WNi4Al3 (I4/mmm)

This crystal was modelled from WRu4Al3 (I4/mmm; itself a constructed crystal) by replacing Ru by Ni.

The geometry is from r2SCAN (our DFT code, 500 eV cutoff) under symmetry constraints. Single-point runs followed with the hybrid HSE06 (our DFT code). Values from PBEsol (our DFT code) follow a separate relaxation.

Computing times, on virtual CPUs of a shared AMD EPYC server
Method | k-points | One run
r2SCAN (our DFT code) | 9×9×9 | 45 s on 1 CPU
r2SCAN (GPAW) | 9×9×9 | not given
PBEsol (our DFT code) | 9×9×9 | 29 s on 1 CPU
HSE06 (our DFT code) | 7×7×7 | 37 s on 4 CPUs
RPA@r2SCAN (VASP) | n/a | not given
PBEsol+DMFT (w2dynamics) | 10×10×10 | not given
One run is the wall time to compute the 8-atom cell from scratch, at fixed geometry with those k-points, plus any analysis of its bands, orbitals and charges, which differs between methods. The RPA's time for a cell covers about twenty starts of its program, on the primitive cell and several k-meshes, which count as one run. DMFT's k-points and times are for primitive cells, which can have fewer atoms, and one run covers its bands and all the iterations of its loop.

The properties listed below are for a state with no moment on Ni. HSE06 tends to make a metal's bands too wide and its moments too large, so a GGA is often nearer to measurement. The density of states is a broadened average over interpolated bands, and can be 20% or more from the value at the Fermi level itself.

The crystal is tetragonal (I4/mmm). Its primitive cell in POSCAR format:
WNi4Al3
1.0
0 -4.1835 0
-4.1835 0 0
2.0917 -2.0917 -5.63
Al Ni W
3 4 1
Direct
0.5 0.5 0
0.2494 0.7506 0.5012
0.7506 0.2494 0.4988
0.6212 0.8788 0.7577
0.3788 0.1212 0.2423
0.1212 0.3788 0.7577
0.8788 0.6212 0.2423
0 0 0

At 0 K, PBEsol finds no imaginary vibration at the zone centre. The RPA's numerical error is about 5 meV per atom in a crystal with a clear gap and 15 in one without, or at times three times that, so it doesn't resolve smaller differences. Its formation energies count from magnetic elements whose own energies can be 0.1 to 0.2 eV per atom off. In RPA@r2SCAN (VASP), at the r2SCAN geometry, this crystal's formation energy from the elements is −0.342 eV/atom.

Property | Method and value
Formation energy (eV/atom) | r2SCAN gives −0.402, PBEsol gives −0.414
Volume per atom (Å³) | r2SCAN gives 12.32, PBEsol gives 12.26
Bulk modulus (GPa) | PBEsol gives 188
Density of states at E_F (states/eV per atom) | r2SCAN gives 0.50, HSE06 gives 0.34, PBEsol gives 0.52
Shear modulus (GPa) | PBEsol gives 59
Debye temperature from elasticity (K) | PBEsol gives 385

It has no band gap in r2SCAN, and the states at the Fermi level are mainly Ni d and W d. It has none in HSE06 either. Dynamical mean-field theory (PBEsol+DMFT in w2dynamics; U = 8.5 eV and J = 0.93 eV on Ni d) describes the paramagnet at 600 K. Such results depend on U and J. The paramagnet is a Fermi liquid. It has a mass enhancement of 1.2 and no large unscreened d moment.